Relaxed surfaces of SrBiCs3Pt (Pmn21)

Miller indices refer to the conventional cell with roughly a = 5.7 Å, b = 9.1 Å, c = 10.0 Å. A slab's termination, or an adsorbate's site, needn't be the most stable one. Unless it was free, the lattice is the bulk crystal's, which may come from another functional.

A (010) slab (4 Bi, 12 Cs, 4 Pt and 4 Sr atoms), relaxed in r2SCAN:
24
Lattice="5.72 0 0 0 10.0386 0 0 0 33.5322" pbc="T T F"
Cs 2.86 0.56 7.894
Pt 0 9.146 8.497
Cs 2.86 6.993 9.525
Cs 0 2.945 9.984
Sr 0 9.283 11.302
Bi 2.86 1.085 11.987
Bi 0 6.017 12.37
Sr 2.86 4.305 13.22
Cs 2.86 8.151 14.509
Cs 0 1.948 14.784
Pt 2.86 4.172 16.165
Cs 0 5.929 16.221
Cs 2.86 0.91 17.311
Pt 0 9.191 17.367
Cs 2.86 6.968 18.748
Cs 0 3.132 19.023
Sr 0 9.325 20.312
Bi 2.86 0.998 21.162
Bi 0 6.104 21.545
Sr 2.86 4.263 22.23
Cs 2.86 7.964 23.548
Cs 0 1.974 24.007
Pt 2.86 4.127 25.035
Cs 0 5.579 25.638

A (021) slab (6 Bi, 18 Cs, 6 Pt and 6 Sr atoms), relaxed in r2SCAN with the first 17 atoms held:
36
Lattice="5.72 0 0 0 22.0556 0 0 0 30.5766" pbc="T T F"
Cs 0 9.399 12.968
Pt 0 5.116 13.141
Cs 0 1.659 13.415
Cs 0 19.464 13.768
Bi 0 13.113 14.002
Pt 2.86 0.027 14.076
Cs 2.86 15.89 15.117
Cs 2.86 3.627 15.316
Sr 2.86 11.85 15.509
Sr 0 6.448 15.755
Bi 2.86 8.414 15.794
Cs 2.86 19.603 16.501
Cs 0 0.261 17.123
Pt 0 18.033 17.296
Cs 0 14.576 17.571
Cs 0 10.326 17.924
Bi 0 3.974 18.157
Cs 2.86 15.505 8.069
Cs 2.86 1.789 8.227
Cs 0 18.544 8.92
Pt 0 14.322 9.178
Bi 0 0.084 9.928
Cs 2.86 12.884 10.984
Sr 2.86 21.034 11.356
Bi 2.86 17.547 11.632
Sr 0 15.642 11.662
Cs 2.86 6.114 12.096
Pt 2.86 13.115 18.098
Cs 2.86 6.492 19.212
Cs 2.86 16.479 19.235
Sr 2.86 2.556 19.642
Sr 0 19.572 19.735
Bi 2.86 21.147 20.104
Cs 0 5.107 22.126
Pt 2.86 3.536 22.249
Cs 0 1.099 22.465

A (011) slab (4 Bi, 12 Cs, 4 Pt and 4 Sr atoms), relaxed in r2SCAN with the first 11 atoms held:
24
Lattice="5.72 0 0 0 13.5693 0 0 0 27.7209" pbc="T T F"
Cs 0 13.195 11.139
Bi 2.86 6.785 11.335
Sr 0 4.902 11.9
Cs 2.86 2.082 12.346
Pt 2.86 11.845 12.268
Cs 0 9.258 12.777
Bi 0 3.283 14.944
Cs 0 13.001 15.097
Cs 2.86 6.268 15.155
Cs 2.86 10.227 15.335
Pt 0 8.976 16.573
Cs 2.86 11.848 6.233
Bi 0 10.619 8.306
Cs 0 6.901 8.433
Cs 2.86 3.636 8.619
Pt 0 2.874 9.966
Sr 2.86 10.011 10.008
Sr 2.86 2.524 16.734
Cs 0 5.635 17.889
Bi 2.86 12.893 18.264
Sr 0 11.244 18.417
Pt 2.86 4.457 18.856
Cs 2.86 8.082 18.859
Cs 0 2.08 19.794

A (001) slab (4 Bi, 12 Cs, 4 Pt and 4 Sr atoms), relaxed in r2SCAN with the first 12 atoms held:
24
Lattice="5.72 0 0 0 9.1297 0 0 0 35.2496" pbc="T T F"
Cs 2.86 6.556 13.209
Bi 0 0.157 14.069
Cs 0 4.011 14.214
Sr 2.86 1.006 15.842
Pt 2.86 3.937 15.972
Cs 0 6.808 17.021
Cs 0 2.573 18.229
Bi 2.86 8.973 19.088
Cs 2.86 5.118 19.233
Sr 0 8.124 20.862
Pt 0 5.192 20.992
Cs 2.86 2.321 22.04
Cs 0 2.125 8.109
Cs 2.86 5.339 8.932
Bi 2.86 9.042 9.273
Sr 0 8.004 10.8
Pt 0 5.066 10.923
Cs 2.86 2.462 11.975
Cs 2.86 6.617 23.261
Cs 0 3.954 24.093
Bi 0 0.036 24.395
Pt 2.86 4.124 25.787
Sr 2.86 1.293 25.866
Cs 0 6.057 27.178
